Relaxed structures: Pm-3m HoRh(110) on I4/mcm Co2B(101)

2 cells of HoRh(110) on 2 of Co2B(101), with [1-10] along [010]; the film is strained by +3.0% and −3.8% in the plane and +0.5% along its normal. The learned potential PET-MAD placed the film on the substrate, for up to three pairs of terminations. DFT then relaxed up to 6 Å on each side of the interface, with the rest of the substrate held and the rest of the film rigid, and the same atoms of each slab alone.

The interface (14 B, 28 Co, 10 Ho and 10 Rh atoms), relaxed in r2SCAN+rVV10:
62
Lattice="-2.9654 3.9182 0 -5.1771 -3.9182 0 0 0 35.84" pbc="T T F"
Co -7.168 -0.301 6.953
Co -3.097 -0.301 6.953
B -3.166 -2.396 7.215
B -2.06 1.522 7.215
Co -5.202 -1.894 7.477
Co -4.096 2.024 7.477
Co -5.202 0.182 8.559
Co -1.131 0.182 8.559
B -4.272 -3.233 8.821
B -3.166 0.685 8.821
Co -3.236 -1.411 9.083
Co -2.13 2.508 9.083
Co -5.309 -1.974 10.165
Co -4.203 1.944 10.165
B -4.272 -0.152 10.427
B -0.201 -0.152 10.427
Co -6.308 0.351 10.689
Co -2.236 0.351 10.689
Co -3.342 -1.491 11.771
Co -2.236 2.427 11.771
B -5.378 -0.989 12.033
B -1.307 -0.989 12.033
Co -5.447 -3.084 12.294
Co -4.341 0.834 12.294
Co -6.426 0.246 13.378
Co -2.341 0.28 13.368
B -2.414 -1.817 13.618
B -6.49 -1.833 13.699
Co -4.459 -1.329 13.89
Co -3.322 2.618 13.903
Co -4.448 0.746 14.878
Co -5.484 -3.178 15.036
B -3.464 -2.607 15.174
B -2.431 1.296 15.213
Co -2.422 -0.832 15.493
Co -6.52 -0.804 15.61
B -3.521 0.507 16.588
Co -4.484 -1.395 16.657
Co -3.387 2.657 16.734
Co -1.542 0.918 16.988
Co -5.503 1.017 16.981
B -4.76 -3.296 17.468
Ho -6.267 -1.219 18.929
Ho -3.602 0.637 19.098
Rh -3.573 -2.289 19.155
Rh -0.829 -0.29 19.168
Ho -4.788 -3.237 21.481
Ho -2.184 -1.302 21.505
Rh -4.974 -0.303 21.474
Rh -2.368 1.663 21.474
Rh -3.481 -2.265 23.849
Ho -6.258 -1.285 23.849
Rh -0.892 -0.305 23.849
Ho -3.669 0.674 23.849
Ho -4.772 -3.245 26.271
Ho -2.184 -1.286 26.271
Rh -4.962 -0.307 26.352
Rh -2.373 1.652 26.352
Rh -3.476 -2.267 28.521
Rh -0.887 -0.308 28.521
Ho -6.255 -1.285 28.738
Ho -3.667 0.674 28.738

The strained slab of Pm-3m HoRh(110) alone (10 Ho and 10 Rh atoms), relaxed in r2SCAN+rVV10:
20
Lattice="-2.9654 3.9182 0 -5.1771 -3.9182 0 0 0 23.04" pbc="T T F"
Ho -6.269 -1.092 6.729
Ho -3.68 0.867 6.729
Rh -3.492 -2.073 6.934
Rh -0.903 -0.113 6.934
Ho -4.787 -3.051 9.143
Ho -2.199 -1.092 9.143
Rh -4.976 -0.113 9.075
Rh -2.387 1.846 9.075
Rh -3.493 -2.072 11.518
Ho -6.27 -1.092 11.518
Rh -0.905 -0.113 11.518
Ho -3.682 0.867 11.518
Ho -4.785 -3.052 13.941
Ho -2.196 -1.093 13.941
Rh -4.974 -0.114 14.022
Rh -2.386 1.845 14.022
Rh -3.488 -2.074 16.19
Rh -0.9 -0.115 16.19
Ho -6.268 -1.092 16.408
Ho -3.679 0.867 16.408
